Relaxed surfaces of BeGeGa2As4 (I-42m)

Miller indices refer to the conventional cell with roughly a = 5.5 Å, c = 11.1 Å. A slab's termination, or an adsorbate's site, needn't be the most stable one. Unless it was free, the lattice is the bulk crystal's, which may come from another functional.

A (110) slab (12 As, 3 Be, 6 Ga and 3 Ge atoms), relaxed in r2SCAN with the first 8 atoms held:
24
Lattice="6.795 0 0 -2.2914 6.397 0 0 0 23.8228" pbc="T T F"
Be 0 0 10.882
As -0.019 2.278 10.882
Ge 2.252 3.198 10.882
As 2.352 5.646 10.882
As -1.206 5.633 12.734
Ga 3.397 0 12.837
Ga -1.146 3.198 12.837
As 3.337 2.435 12.941
As -0.008 2.495 6.745
As 2.152 5.563 6.745
Ge 6.492 0.213 7.396
Be 1.956 3.407 7.424
As 3.345 2.429 8.838
Ga -1.122 3.165 8.857
Ga 1.146 6.386 8.857
As -1.161 5.601 9.039
Ge 6.791 0.003 14.8
As 0.135 2.446 14.807
As 2.246 5.446 14.807
Be 2.311 3.156 14.879
Ga 3.13 0.28 16.318
Ga 5.296 3.356 16.318
As 3.167 2.554 16.945
As -1.309 5.706 16.92

A (102) slab (24 As, 6 Be, 12 Ga and 6 Ge atoms), relaxed in r2SCAN:
48
Lattice="5.5319 0 0 0 15.6809 0 0 0 23.932" pbc="T T F"
As 1.371 3.88 6.815
As 1.413 11.626 6.783
As 1.207 0.001 6.915
As 1.285 7.951 6.868
Ge 2.483 1.878 7.547
Ga 2.478 5.959 7.492
Be 2.467 9.784 7.478
Ga 2.451 13.653 7.469
As 4.155 9.823 8.919
Ga 0.147 11.746 8.862
Ga 0.076 3.93 8.962
Ge 0.094 7.876 8.984
As 4.322 13.807 9.007
Be 0.093 15.658 8.985
As 4.333 1.843 9.067
As 4.189 5.894 9.169
As 1.406 0 10.861
As 1.522 4.028 10.95
Ga 2.834 1.976 11.04
Be 2.844 5.886 11.028
As 1.536 7.758 10.983
Ga 2.851 9.824 10.995
As 1.357 11.759 11.027
Ge 2.857 13.697 10.994
Ga 0.068 0.01 12.892
Ge 0.091 3.969 12.938
As 4.123 5.908 12.905
Ga 0.085 7.843 12.937
As 4.302 9.908 12.949
Be 0.079 11.781 12.904
As 4.288 13.639 12.982
As 4.172 1.986 13.071
As 1.423 11.772 14.763
As 1.567 0.142 14.865
Be 2.859 2.009 14.947
As 1.556 3.86 14.925
Ge 2.86 9.791 14.948
As 1.389 7.844 15.013
Ga 2.842 13.737 14.97
Ga 2.913 5.921 15.07
Ge 5.249 0.108 16.385
Ga 5.244 11.708 16.44
Ga 5.217 4.014 16.463
Be 5.233 7.883 16.454
As 3.973 1.984 17.017
As 4.179 6.041 17.149
As 4.051 9.716 17.064
As 4.137 13.787 17.117

A (211) slab (20 As, 5 Be, 10 Ga and 5 Ge atoms), relaxed in r2SCAN with the first 15 atoms held:
40
Lattice="6.795 0 0 0.0397 10.3621 0 0 0 25.7947" pbc="T T F"
As 2.392 2.18 10.876
Ga 3.437 8.147 11.196
As 1.125 8.815 11.58
Ge 2.291 4.447 11.8
As 0.021 5.299 12.147
Ga 1.146 0.747 12.403
As 5.628 1.493 12.596
Be 0.04 7.409 13.007
As 4.683 8.104 13.29
Ga 5.689 3.709 13.611
As 3.376 4.377 13.995
Ge 4.543 0.009 14.214
As 2.273 0.861 14.562
Ga 3.437 6.671 14.818
As 1.125 7.417 15.01
As 2.109 3.874 7.14
As 0.995 10.315 7.586
Ge 3.92 2.506 7.685
Ga 3.282 0.097 8.002
As 0.038 6.648 8.179
Be 1.986 5.638 8.516
Ga 1.109 2.175 8.702
As 5.66 2.957 9.262
Ge 0.18 8.779 9.321
As 4.703 9.696 9.786
Ga 5.772 5.306 9.913
As 3.405 5.932 10.19
Be 4.567 1.474 10.636
Be 2.353 2.946 15.505
As 0.185 3.671 15.773
Ga 1.257 9.572 16.147
As 5.638 10.325 16.437
Ge 0.183 5.988 16.66
Ga 5.265 2.363 16.885
As 4.709 6.752 16.97
Be 4.203 8.84 17.377
As 3.114 2.843 17.711
Ga 3.15 5.213 17.935
As 2.23 9.014 18.324
As 1.381 6.669 18.73

A (103) slab (32 As, 8 Be, 16 Ga and 8 Ge atoms), relaxed in r2SCAN:
64
Lattice="5.5319 0 0 0 19.9724 0 0 0 26.2514" pbc="T T F"
As 4.162 5.05 7.037
Ge 4.933 2.753 7.435
As 2.15 14.258 7.638
As 3.896 9.077 7.906
As 1.387 18.682 7.924
Ga 5.148 6.995 8.083
Ga 2.619 16.579 8.294
As 1.537 2.539 8.668
Be 2.53 0.46 8.77
Be 4.992 10.764 8.834
As 4.025 12.898 8.874
Ga 2.791 4.64 9.05
Ga 0.284 14.499 9.372
As 1.341 6.557 9.694
As 4.368 16.43 9.92
Ge 2.703 8.581 9.966
Ge 0.175 18.434 10.024
As 4.188 0.386 10.265
As 1.223 10.554 10.316
Ga 0.061 2.36 10.672
Ga 2.805 12.372 10.929
As 4.233 4.382 11.039
As 1.511 14.332 11.449
Be 5.511 6.207 11.496
Be 2.908 16.123 11.712
As 4.188 8.056 11.899
As 1.607 17.982 11.979
Ga 2.908 0.034 12.335
Ga 0.006 10.029 12.389
As 1.389 1.931 12.677
Ge 2.787 3.913 12.95
As 4.081 11.895 12.942
As 1.316 5.86 13.309
Ge 0.021 13.842 13.302
As 4.155 15.824 13.574
Ga 2.772 7.726 13.862
Ga 0.142 17.721 13.916
As 4.373 19.745 14.272
As 1.422 9.699 14.353
Be 0.142 1.632 14.54
As 4.276 3.423 14.802
Be 2.746 11.548 14.755
As 1.467 13.373 15.212
Ga 0.039 5.383 15.322
Ga 2.827 15.395 15.58
As 3.989 7.202 15.935
As 1.423 17.369 15.986
Ge 2.941 19.294 16.228
As 1.602 1.325 16.332
Ge 5.469 9.174 16.285
As 4.107 11.198 16.558
Ga 3.05 3.256 16.88
Ga 0.025 13.115 17.201
As 1.259 4.857 17.377
Be 2.226 6.991 17.417
Be 5.296 17.296 17.481
As 4.303 15.216 17.584
Ga 5.385 1.176 17.957
Ga 2.382 10.76 18.168
As 1.13 8.678 18.345
As 4.153 19.046 18.328
As 4.916 3.497 18.613
Ge 2.167 15.002 18.817
As 1.396 12.706 19.215
